Relaxed structures from a DFT study of SiMe(NMe2)3 adsorbed on α-cristobalite SiO2(101) with 4.9 single silanols per nm²

They can include metastable forms and reference structures, such as a clean host or a free molecule. Learned potentials proposed many of the starting structures, and made any amorphous part.

A slab (C7H37N3O64Si33), relaxed in r2SCAN+rVV10 with the first 40 atoms held:
144
Lattice="12.8567 0 0 -2.0524 12.6918 0 0 0 29" pbc="T T F"
H 7.08 2.814 5
H 3.353 5.987 5
H -0.375 9.16 5
H 8.755 12.333 5
H 1.73 0.184 5.474
H 10.859 3.357 5.474
H 7.132 6.53 5.474
H 3.405 9.703 5.474
O 5.86 1.102 6.332
O 2.133 4.275 6.332
O 11.262 7.448 6.332
O 7.535 10.621 6.332
Si 6.589 2.542 6.355
Si 2.862 5.715 6.355
Si -0.866 8.888 6.355
Si 8.264 12.061 6.355
Si 2.254 0.294 6.843
O 9.267 0.518 6.773
Si 11.383 3.467 6.843
O 5.539 3.691 6.773
Si 7.656 6.64 6.843
O 1.812 6.864 6.773
Si 3.929 9.813 6.843
O 10.941 10.037 6.773
O 0 2.816 6.898
O 9.129 5.989 6.898
O 5.402 9.162 6.898
O 1.675 12.335 6.898
Si 5.232 0.017 7.345
O 2.383 1.84 7.29
Si 1.505 3.19 7.345
O 11.512 5.013 7.29
Si 10.634 6.363 7.345
O 7.785 8.186 7.29
Si 6.907 9.536 7.345
O 4.058 11.358 7.29
O 7.806 2.577 7.414
O 4.078 5.75 7.414
O 0.351 8.923 7.414
O 9.48 12.096 7.414
Si 9.1 1.718 7.848
O 10.408 2.667 7.867
Si 5.379 4.893 7.852
O 6.68 5.849 7.863
Si 1.65 8.065 7.857
O 2.954 9.018 7.864
Si 10.779 11.241 7.859
O -0.77 12.189 7.863
O 5.256 0.648 8.828
O 1.55 3.801 8.835
O 10.67 7.001 8.824
O 6.937 10.172 8.826
O 8.839 1.147 9.335
O 5.198 4.329 9.354
O 1.452 7.506 9.363
O 10.575 10.717 9.376
O 0.094 2.118 10.239
O 9.224 5.294 10.2
O 5.46 8.497 10.212
O 1.764 11.661 10.246
Si 4.591 0.395 10.27
Si 0.885 3.531 10.277
Si 10 6.717 10.258
Si 6.26 9.905 10.258
O 3.573 1.596 10.612
O -0.139 4.746 10.579
O 8.966 7.91 10.599
O 5.244 11.11 10.603
Si 9.358 1.325 10.855
Si 5.662 4.538 10.893
Si 1.906 7.691 10.909
Si 11.026 10.896 10.924
O 10.824 0.68 10.992
O 7.137 3.935 11.145
O 3.39 7.104 11.148
O -0.348 10.306 11.145
O 9.492 2.883 11.265
O 5.771 6.103 11.283
O 1.997 9.251 11.323
O 5.754 0.405 11.396
Si 12.328 1.146 11.386
O 2.031 3.548 11.418
Si 8.692 4.281 11.357
O 11.151 6.716 11.394
Si 4.937 7.48 11.369
O 7.414 9.895 11.392
Si 1.201 10.653 11.392
O -1.76 12.435 11.413
Si -0.382 5.844 11.743
Si 8.736 9.031 11.745
O 8.337 0.537 11.839
Si 3.373 2.713 11.778
O 4.61 3.755 11.829
O 0.869 6.868 11.842
O 10.003 10.03 11.837
Si 5.015 12.228 11.753
O 12.403 1.974 12.762
O 8.945 4.998 12.804
O 5.168 8.203 12.818
O 1.402 11.371 12.847
H -0.468 4.125 13.149
H 9.86 4.965 13.121
O -0.714 5.064 13.135
H 3.181 1.025 13.204
O 3.237 1.987 13.219
H 8.688 7.363 13.231
H 6.07 8.148 13.162
O 8.41 8.285 13.161
H 4.949 10.563 13.239
H 2.306 11.374 13.189
O 4.695 11.491 13.171
H 8.284 12.002 13.332
H 12.237 1.522 13.685
H 8.569 2.262 14.041
H 10.312 2.531 14.124
H 9.068 10.734 14.276
C 8.33 11.535 14.32
H -1.788 11.898 14.36
H 7.353 11.078 14.502
H 1.357 0.57 14.614
C 9.408 2.442 14.728
C 0.501 0.033 15.03
N 12.215 0.955 15.139
H 9.224 3.407 15.218
H 0.558 2.66 15.416
Si 10.705 0.137 15.612
H 7.46 0.919 15.738
N 9.53 1.379 15.708
C -0.25 2.131 15.929
H 11.76 2.806 16.047
H -1.262 12.317 16.007
C 8.283 1.165 16.423
H 8.816 10.103 16.45
H 0.111 1.849 16.926
H 7.996 2.069 16.975
H 8.389 0.348 17.137
N 8.751 12.082 17.15
C 8.89 10.66 17.382
H 9.856 10.419 17.846
H 8.103 10.295 18.056
H 10.717 1.224 18.164
C 10.872 0.165 18.373
H 11.843 0.049 18.875
H 8.044 12.539 19.084

A slab (C7H37N3O64Si33), relaxed in r2SCAN+rVV10 with the first 40 atoms held:
144
Lattice="12.8567 0 0 -2.0524 12.6918 0 0 0 29" pbc="T T F"
H 7.08 2.814 5
H 3.353 5.987 5
H -0.375 9.16 5
H 8.755 12.333 5
H 1.73 0.184 5.474
H 10.859 3.357 5.474
H 7.132 6.53 5.474
H 3.405 9.703 5.474
O 5.86 1.102 6.332
O 2.133 4.275 6.332
O 11.262 7.448 6.332
O 7.535 10.621 6.332
Si 6.589 2.542 6.355
Si 2.862 5.715 6.355
Si -0.866 8.888 6.355
Si 8.264 12.061 6.355
Si 2.254 0.294 6.843
O 9.267 0.518 6.773
Si 11.383 3.467 6.843
O 5.539 3.691 6.773
Si 7.656 6.64 6.843
O 1.812 6.864 6.773
Si 3.929 9.813 6.843
O 10.941 10.037 6.773
O 0 2.816 6.898
O 9.129 5.989 6.898
O 5.402 9.162 6.898
O 1.675 12.335 6.898
Si 5.232 0.017 7.345
O 2.383 1.84 7.29
Si 1.505 3.19 7.345
O 11.512 5.013 7.29
Si 10.634 6.363 7.345
O 7.785 8.186 7.29
Si 6.907 9.536 7.345
O 4.058 11.358 7.29
O 7.806 2.577 7.414
O 4.078 5.75 7.414
O 0.351 8.923 7.414
O 9.48 12.096 7.414
Si 9.101 1.719 7.849
O 10.408 2.669 7.866
Si 5.378 4.893 7.85
O 6.681 5.848 7.863
Si 1.65 8.065 7.855
O 2.953 9.019 7.864
Si 10.779 11.239 7.856
O -0.774 12.192 7.864
O 5.252 0.658 8.823
O 1.535 3.792 8.841
O 10.667 7.005 8.824
O 6.936 10.177 8.823
O 8.86 1.153 9.341
O 5.187 4.329 9.35
O 1.457 7.499 9.358
O 10.587 10.68 9.362
O 9.225 5.311 10.21
O 5.459 8.512 10.217
O 1.732 11.686 10.228
Si 4.574 0.412 10.261
O 0.047 2.17 10.296
Si 0.876 3.559 10.294
Si 9.999 6.734 10.262
Si 6.256 9.921 10.257
O 3.564 1.62 10.604
O -0.123 4.795 10.593
O 8.967 7.931 10.602
O 5.241 11.129 10.593
Si 9.36 1.338 10.868
Si 5.66 4.544 10.883
Si 1.92 7.706 10.897
Si 11.038 10.885 10.905
O 10.82 0.691 11.046
O 7.134 3.933 11.119
O 3.397 7.106 11.145
O -0.34 10.292 11.161
O 9.492 2.898 11.276
O 5.781 6.11 11.266
O 2.029 9.273 11.277
O -1.734 12.438 11.329
O 5.734 0.413 11.389
Si 12.339 1.132 11.412
O 2.028 3.568 11.429
Si 8.682 4.293 11.357
O 11.148 6.746 11.4
Si 4.944 7.485 11.368
O 7.41 9.918 11.391
Si 1.211 10.66 11.375
Si 8.732 9.055 11.745
Si 5 12.244 11.743
O 8.317 0.557 11.834
Si 3.372 2.73 11.777
O 4.61 3.771 11.827
Si -0.376 5.893 11.753
O 0.872 6.92 11.847
O 9.996 10.061 11.837
O 12.48 1.851 12.846
O 8.898 5.019 12.805
O 5.175 8.195 12.822
O 1.447 11.364 12.831
H 3.223 1.04 13.217
O 3.24 2.003 13.217
H -0.376 4.231 13.249
H 9.795 4.96 13.164
O -0.702 5.136 13.159
H 6.078 8.147 13.165
O 8.403 8.323 13.165
H 2.36 11.362 13.152
O 4.662 11.505 13.157
H 8.699 7.41 13.258
H 4.98 10.6 13.263
H 8.309 12.068 13.457
H 12.481 1.293 13.694
H 9.433 1.594 13.897
H -0.724 12.276 13.858
H 10.739 11.228 14.133
H 10.302 3.102 14.207
C 8.128 11.807 14.503
H 8.427 10.765 14.641
C -1.449 11.947 14.607
C 9.651 2.34 14.66
H 7.049 11.864 14.671
H 8.706 2.826 14.933
N 12.706 0.401 15.116
H 1.511 1.697 15.135
H -0.89 11.431 15.397
Si 11.065 0.215 15.722
C 0.726 1.347 15.812
N 10.271 1.729 15.817
H 0.151 2.212 16.144
H 11.026 3.541 16.616
H 1.206 0.895 16.689
C 10.435 2.662 16.913
H 9.46 3.029 17.259
H -1.849 11.569 17.294
N 9.045 12.306 17.333
H 9.105 0.172 17.671
H 10.937 2.178 17.751
H 9.8 10.367 17.774
C 10.078 11.43 17.842
H 7.411 11.175 18.081
C 7.81 12.2 18.088
H 10.278 11.647 18.898
H 7.971 12.483 19.136

A slab (C7H37N3O64Si33), relaxed in r2SCAN+rVV10 with the first 40 atoms held:
144
Lattice="12.8567 0 0 -2.0524 12.6918 0 0 0 29" pbc="T T F"
H 7.08 2.814 5
H 3.353 5.987 5
H -0.375 9.16 5
H 8.755 12.333 5
H 1.73 0.184 5.474
H 10.859 3.357 5.474
H 7.132 6.53 5.474
H 3.405 9.703 5.474
O 5.86 1.102 6.332
O 2.133 4.275 6.332
O 11.262 7.448 6.332
O 7.535 10.621 6.332
Si 6.589 2.542 6.355
Si 2.862 5.715 6.355
Si -0.866 8.888 6.355
Si 8.264 12.061 6.355
Si 2.254 0.294 6.843
O 9.267 0.518 6.773
Si 11.383 3.467 6.843
O 5.539 3.691 6.773
Si 7.656 6.64 6.843
O 1.812 6.864 6.773
Si 3.929 9.813 6.843
O 10.941 10.037 6.773
O 0 2.816 6.898
O 9.129 5.989 6.898
O 5.402 9.162 6.898
O 1.675 12.335 6.898
Si 5.232 0.017 7.345
O 2.383 1.84 7.29
Si 1.505 3.19 7.345
O 11.512 5.013 7.29
Si 10.634 6.363 7.345
O 7.785 8.186 7.29
Si 6.907 9.536 7.345
O 4.058 11.358 7.29
O 7.806 2.577 7.414
O 4.078 5.75 7.414
O 0.351 8.923 7.414
O 9.48 12.096 7.414
Si 1.645 8.065 7.849
Si 9.106 1.72 7.853
O 10.408 2.674 7.864
Si 5.377 4.894 7.858
O 6.681 5.846 7.864
O 2.954 9.014 7.866
Si 10.782 11.239 7.851
O -0.775 12.197 7.862
O 5.259 0.647 8.828
O 1.531 3.826 8.825
O 10.652 7.008 8.821
O 6.946 10.144 8.837
O 1.389 7.498 9.338
O 8.92 1.156 9.357
O 5.182 4.354 9.371
O 10.608 10.669 9.352
O 0.05 2.168 10.228
O 9.193 5.343 10.227
O 1.747 11.647 10.22
Si 4.59 0.371 10.265
Si 0.853 3.575 10.261
Si 9.98 6.761 10.262
O 5.451 8.514 10.275
Si 6.274 9.911 10.282
O 3.572 1.579 10.606
O -0.16 4.782 10.597
O 8.966 7.967 10.605
O 5.277 11.147 10.574
Si 9.374 1.371 10.897
Si 5.634 4.545 10.918
Si 1.903 7.668 10.862
Si 11.071 10.889 10.889
O 3.369 7.022 10.996
O 10.846 0.762 11.164
O 7.114 3.946 11.153
O -0.32 10.273 11.16
O 9.483 2.936 11.282
O 2.05 9.228 11.273
O -1.672 12.457 11.262
O 5.733 0.353 11.405
Si 12.397 1.137 11.377
O 2.009 3.566 11.392
Si 8.661 4.324 11.378
O 5.724 6.097 11.361
O 11.145 6.767 11.383
Si 4.874 7.472 11.382
O 7.419 9.9 11.427
Si 1.237 10.62 11.374
Si 3.333 2.705 11.745
Si -0.4 5.899 11.747
O 8.319 0.588 11.84
O 4.596 3.71 11.84
O 0.873 6.892 11.84
Si 8.776 9.079 11.774
O 10.002 10.133 11.827
Si 5.036 12.223 11.767
O -0.229 1.828 12.839
O 8.868 5.036 12.829
O 1.495 11.317 12.83
O 4.991 8.12 12.863
H 4.848 9.069 12.971
H 9.781 5.107 13.143
H 2.408 11.276 13.147
O 4.797 11.429 13.149
H 0.681 1.797 13.167
O 2.989 1.974 13.163
O -0.754 5.167 13.158
O 8.684 8.385 13.232
H 3.324 1.077 13.279
H -0.439 4.263 13.278
H 8.363 7.478 13.273
H 7.882 11.483 13.521
H 6.025 1.698 13.645
H 8.363 2.523 13.86
H 5.464 11.552 13.94
H 9.778 0.384 14.266
H 6.734 9.576 14.516
C 7.756 12.007 14.473
C 5.968 1.633 14.74
C 8.19 2.519 14.943
H 5.31 0.803 14.995
H 5.499 2.56 15.094
N 6.509 11.578 15.12
H 8.632 11.795 15.096
H 7.779 3.501 15.208
N 7.282 1.456 15.329
H 9.152 2.404 15.445
C 6.541 10.144 15.429
H 5.585 9.823 15.84
H 7.334 9.887 16.142
H 3.614 11.388 16.094
Si 7.772 0.059 16.182
C 4.216 11.882 16.86
H 8.046 11.556 17.285
N 8.908 0.592 17.353
H 3.575 12.595 17.382
H 4.512 11.121 17.586
H 7.875 2.376 17.728
C 7.893 12.438 17.904
H 10.9 0.285 17.959
C 8.669 1.77 18.164
H 9.574 2.388 18.228
H 7.65 12.098 18.921
H 8.377 1.506 19.191

A slab (C7H37N3O64Si33), relaxed in r2SCAN+rVV10 with the first 40 atoms held:
144
Lattice="12.8567 0 0 -2.0524 12.6918 0 0 0 29" pbc="T T F"
H 7.08 2.814 5
H 3.353 5.987 5
H -0.375 9.16 5
H 8.755 12.333 5
H 1.73 0.184 5.474
H 10.859 3.357 5.474
H 7.132 6.53 5.474
H 3.405 9.703 5.474
O 5.86 1.102 6.332
O 2.133 4.275 6.332
O 11.262 7.448 6.332
O 7.535 10.621 6.332
Si 6.589 2.542 6.355
Si 2.862 5.715 6.355
Si -0.866 8.888 6.355
Si 8.264 12.061 6.355
Si 2.254 0.294 6.843
O 9.267 0.518 6.773
Si 11.383 3.467 6.843
O 5.539 3.691 6.773
Si 7.656 6.64 6.843
O 1.812 6.864 6.773
Si 3.929 9.813 6.843
O 10.941 10.037 6.773
O 0 2.816 6.898
O 9.129 5.989 6.898
O 5.402 9.162 6.898
O 1.675 12.335 6.898
Si 5.232 0.017 7.345
O 2.383 1.84 7.29
Si 1.505 3.19 7.345
O 11.512 5.013 7.29
Si 10.634 6.363 7.345
O 7.785 8.186 7.29
Si 6.907 9.536 7.345
O 4.058 11.358 7.29
O 7.806 2.577 7.414
O 4.078 5.75 7.414
O 0.351 8.923 7.414
O 9.48 12.096 7.414
Si 5.373 4.892 7.845
Si 9.104 1.721 7.858
O 10.411 2.671 7.864
O 6.679 5.842 7.866
Si 1.653 8.066 7.852
O 2.953 9.023 7.862
Si 10.779 11.237 7.856
O -0.774 12.191 7.864
O 5.265 0.658 8.823
O 1.521 3.824 8.828
O 10.683 6.981 8.831
O 6.931 10.172 8.828
O 5.118 4.305 9.326
O 8.903 1.187 9.373
O 1.481 7.5 9.354
O 10.583 10.671 9.36
O 9.217 5.313 10.237
O 5.487 8.493 10.238
O 1.735 11.683 10.213
Si 4.582 0.402 10.255
O 0.077 2.154 10.252
Si 0.857 3.578 10.274
Si 10.016 6.72 10.274
Si 6.272 9.91 10.271
O 3.564 1.607 10.59
O -0.157 4.784 10.618
O 8.995 7.939 10.572
O 5.256 11.116 10.621
Si 5.637 4.493 10.842
Si 9.36 1.385 10.917
Si 1.944 7.719 10.891
Si 11.045 10.864 10.903
O 7.104 3.851 10.996
O 10.834 0.773 11.146
O -0.329 10.277 11.141
O 5.774 6.054 11.235
O 3.414 7.107 11.158
O 2.059 9.287 11.268
O -1.72 12.427 11.301
O 5.734 0.406 11.392
Si 12.383 1.131 11.389
O 9.455 2.933 11.368
O 2.024 3.586 11.395
Si 8.612 4.322 11.374
O 11.157 6.731 11.418
Si 4.97 7.448 11.373
O 7.432 9.909 11.4
Si 1.218 10.658 11.365
Si 3.339 2.719 11.746
Si 8.753 9.031 11.74
O 8.318 0.564 11.85
O 4.612 3.718 11.831
Si -0.349 5.907 11.78
O 0.883 6.952 11.828
O 10.009 10.048 11.845
Si 5.008 12.246 11.754
O -0.28 1.828 12.85
O 8.709 5.115 12.772
O 5.238 8.106 12.843
O 1.444 11.374 12.817
H 6.164 8.096 13.128
O 8.413 8.243 13.128
H 3.285 1.052 13.237
H 0.627 1.892 13.175
O 3.03 1.98 13.165
O -0.45 5.207 13.235
H 8.678 7.309 13.151
H 2.347 11.324 13.162
O 4.659 11.536 13.18
H 12.114 4.289 13.257
H 5.032 10.662 13.34
H 6.599 2.831 13.49
H 8.292 4.702 13.627
H 5.987 5.199 13.768
H 9.887 3.227 14.122
C 6.972 2.833 14.518
H 7.775 2.102 14.6
C 6.375 5.156 14.788
H 10.416 1.707 14.857
N 7.465 4.172 14.873
C 10.364 2.793 15.002
H 11.401 3.157 15.04
H 6.749 6.147 15.052
H 9.956 7.152 15.071
H 6.146 2.52 15.17
H 10.639 5.531 15.215
H 5.538 4.904 15.451
C 10.193 6.348 15.78
N 9.647 3.128 16.215
Si 8.42 4.309 16.364
N 9.014 5.907 16.504
H 10.954 6.737 16.47
H 8.032 7.781 16.534
C 8.36 6.984 17.217
H 10.479 1.571 17.36
C 10.343 2.659 17.398
H 11.339 3.115 17.493
C 7.323 3.939 17.827
H 6.374 4.475 17.76
H 7.485 6.621 17.756
H 7.091 2.872 17.858
H 9.041 7.442 17.947
H 9.78 2.893 18.302
H 7.782 4.212 18.778

A slab (C7H37N3O64Si33), relaxed in r2SCAN+rVV10 with the first 40 atoms held:
144
Lattice="12.8567 0 0 -2.0524 12.6918 0 0 0 29" pbc="T T F"
H 7.08 2.814 5
H 3.353 5.987 5
H -0.375 9.16 5
H 8.755 12.333 5
H 1.73 0.184 5.474
H 10.859 3.357 5.474
H 7.132 6.53 5.474
H 3.405 9.703 5.474
O 5.86 1.102 6.332
O 2.133 4.275 6.332
O 11.262 7.448 6.332
O 7.535 10.621 6.332
Si 6.589 2.542 6.355
Si 2.862 5.715 6.355
Si -0.866 8.888 6.355
Si 8.264 12.061 6.355
Si 2.254 0.294 6.843
O 9.267 0.518 6.773
Si 11.383 3.467 6.843
O 5.539 3.691 6.773
Si 7.656 6.64 6.843
O 1.812 6.864 6.773
Si 3.929 9.813 6.843
O 10.941 10.037 6.773
O 0 2.816 6.898
O 9.129 5.989 6.898
O 5.402 9.162 6.898
O 1.675 12.335 6.898
Si 5.232 0.017 7.345
O 2.383 1.84 7.29
Si 1.505 3.19 7.345
O 11.512 5.013 7.29
Si 10.634 6.363 7.345
O 7.785 8.186 7.29
Si 6.907 9.536 7.345
O 4.058 11.358 7.29
O 7.806 2.577 7.414
O 4.078 5.75 7.414
O 0.351 8.923 7.414
O 9.48 12.096 7.414
Si 5.379 4.894 7.849
Si 1.651 8.064 7.85
Si 9.107 1.718 7.855
O 10.406 2.677 7.864
O 6.68 5.85 7.863
O 2.952 9.021 7.863
Si 10.779 11.237 7.853
O -0.775 12.192 7.864
O 5.217 0.651 8.832
O 1.511 3.843 8.816
O 10.655 7.008 8.823
O 6.936 10.185 8.819
O 1.468 7.47 9.341
O 10.579 10.654 9.347
O 8.933 1.149 9.359
O 5.205 4.322 9.35
O 0.059 2.186 10.248
O 9.184 5.364 10.246
O 5.433 8.563 10.229
Si 4.561 0.458 10.296
Si 0.844 3.604 10.26
Si 9.975 6.778 10.261
Si 6.246 9.963 10.253
O 1.712 11.741 10.323
O 3.576 1.689 10.638
O -0.177 4.815 10.594
O 8.959 7.989 10.585
O 5.247 11.188 10.572
Si 9.399 1.372 10.897
Si 5.668 4.571 10.88
Si 1.931 7.711 10.874
Si 11.054 10.868 10.882
O -0.341 10.24 11.127
O 10.868 0.773 11.175
O 7.129 3.952 11.175
O 5.8 6.145 11.221
O 3.401 7.103 11.151
O 2.051 9.282 11.206
O -1.676 12.437 11.236
O 9.504 2.942 11.259
O 5.755 0.474 11.391
Si 12.425 1.132 11.387
O 2.006 3.64 11.374
Si 8.682 4.321 11.387
O 11.128 6.796 11.397
Si 4.945 7.506 11.362
O 7.396 9.965 11.392
Si 1.197 10.641 11.404
Si -0.399 5.939 11.739
Si 8.722 9.104 11.739
Si 5.016 12.292 11.736
O 8.338 0.597 11.844
Si 3.342 2.815 11.79
O 4.604 3.837 11.845
O 0.87 6.94 11.823
O 9.989 10.101 11.834
O 5.186 8.175 12.833
O -0.161 1.789 12.854
O 8.926 4.996 12.854
O 1.363 11.203 12.913
H 6.101 8.145 13.149
O 8.364 8.367 13.149
O 4.685 11.548 13.147
H 0.749 1.729 13.18
O 3.062 2.163 13.228
H 9.84 4.966 13.17
O -0.743 5.229 13.167
H 2.261 11.394 13.211
H 8.741 7.493 13.303
H 4.999 10.644 13.259
H -0.283 4.41 13.38
H 2.327 5.112 13.428
H 6.402 2.857 13.932
H 5.857 5.173 13.914
H 3.672 6.137 13.947
H 5.835 1.186 13.99
H 3.707 2.373 13.988
C 2.755 5.655 14.282
C 6.025 2.078 14.593
H 2.042 6.443 14.553
C 5.861 5.21 15.005
N 4.78 2.497 15.239
H 1.345 3.482 15.175
H 3.934 0.572 15.343
H 6.807 1.823 15.321
H 6.854 4.901 15.339
H 5.719 6.251 15.306
N 3.004 4.785 15.415
Si 4.55 4.158 15.805
C 1.787 4.176 15.909
C 4.201 1.396 16.012
H 1.036 4.945 16.13
H 3.297 1.724 16.525
H 4.899 1.011 16.766
H 1.976 3.619 16.828
H 6.206 2.716 17.488
N 4.628 4.101 17.521
H 3.237 5.632 17.835
C 5.7 3.387 18.184
C 4.005 5.086 18.382
H 6.454 4.074 18.592
H 4.734 5.813 18.767
H 5.321 2.782 19.018
H 3.536 4.603 19.249

The free adsorbate (C7H21N3Si), relaxed in r2SCAN+rVV10:
32
C7H21N3Si
Si -0.093 -0.319 -0.325
C -0.362 -1.655 -1.601
H -0.365 -1.212 -2.6
H -1.339 -2.117 -1.444
H 0.383 -2.453 -1.598
C 0.036 -2.433 1.509
N -0.254 -1.043 1.235
C -0.212 -0.233 2.436
H 1.044 -2.577 1.928
H -0.677 -2.837 2.24
H -0.042 -3.034 0.605
H 0.777 -0.253 2.917
H -0.942 -0.594 3.173
H -0.457 0.804 2.204
C 2.488 -0.151 -1.416
N 1.399 0.467 -0.694
C 1.836 1.619 0.069
H 2.959 0.571 -2.097
H 3.277 -0.525 -0.746
H 2.133 -0.987 -2.016
H 2.592 1.355 0.823
H 2.282 2.376 -0.59
H 0.99 2.078 0.582
C -1.219 2.045 -1.276
N -1.267 0.941 -0.341
C -2.57 0.805 0.276
H -0.238 2.103 -1.745
H -1.415 2.999 -0.767
H -1.974 1.94 -2.069
H -2.826 1.704 0.854
H -3.363 0.666 -0.474
H -2.584 -0.05 0.95
